Relaxed point defects in Mg3ZnTe4 (P-43m)

Each is one defect in a periodic cell, named by the atoms that it adds and removes. Nearby atoms may have rearranged, and its site needn't be the most stable one. Unless it was free, the lattice is the bulk crystal's, which may come from another functional.

One interstitial Fe atom (FeMg24Te32Zn8, net moment 3 μB), relaxed in r2SCAN+rVV10 with the lattice free:
65
Lattice="12.7288 0 0 0 12.7288 0 12.7288 12.7288 12.7288" pbc="T T T"
Mg 9.549 3.182 0.013
Mg 3.185 9.547 0.013
Te 1.552 1.55 1.543
Te 7.905 1.541 1.534
Te 4.817 4.815 1.543
Te 11.193 4.823 1.534
Te 1.544 7.903 1.534
Te 4.826 11.19 1.534
Te 7.915 7.913 1.552
Te 11.183 11.18 1.552
Fe 3.185 3.182 3.175
Mg 6.394 3.182 3.175
Mg 12.704 3.182 3.175
Mg 9.549 6.344 3.175
Mg 3.185 6.392 3.175
Mg 6.347 9.547 3.175
Mg 12.751 9.547 3.175
Mg 3.185 12.701 3.175
Mg 9.549 12.749 3.175
Te 7.905 4.823 4.816
Te 14.281 4.815 4.807
Te 4.826 7.903 4.816
Te 11.183 7.913 4.798
Te 7.915 11.18 4.798
Te 14.272 11.19 4.816
Te 4.817 14.279 4.807
Te 11.193 14.27 4.816
Mg 15.913 9.547 6.337
Mg 9.549 15.911 6.337
Zn 6.374 6.372 6.365
Zn 12.66 6.436 6.429
Mg 9.549 9.547 6.363
Zn 6.438 12.657 6.429
Zn 12.724 12.721 6.365
Mg 15.913 15.911 6.384
Te 7.913 7.911 7.904
Te 14.29 7.913 7.906
Te 11.185 11.182 7.904
Te 17.537 11.18 7.906
Te 7.915 14.288 7.906
Te 14.272 14.27 7.895
Te 11.183 17.534 7.906
Te 17.554 17.552 7.895
Mg 12.725 9.547 9.539
Mg 19.102 9.547 9.539
Mg 9.549 12.723 9.539
Mg 15.913 12.749 9.539
Mg 12.751 15.911 9.539
Mg 19.076 15.911 9.539
Mg 9.549 19.099 9.539
Mg 15.913 19.073 9.539
Te 14.29 11.18 11.173
Te 20.642 11.182 11.175
Te 11.183 14.288 11.173
Te 17.554 14.27 11.183
Te 20.644 17.534 11.173
Te 14.272 17.552 11.183
Te 11.185 20.64 11.175
Te 17.537 20.642 11.173
Zn 12.66 12.657 12.65
Zn 19.167 19.165 12.65
Zn 19.103 12.721 12.714
Mg 15.913 15.911 12.694
Zn 12.724 19.101 12.714
Mg 22.278 22.275 12.715
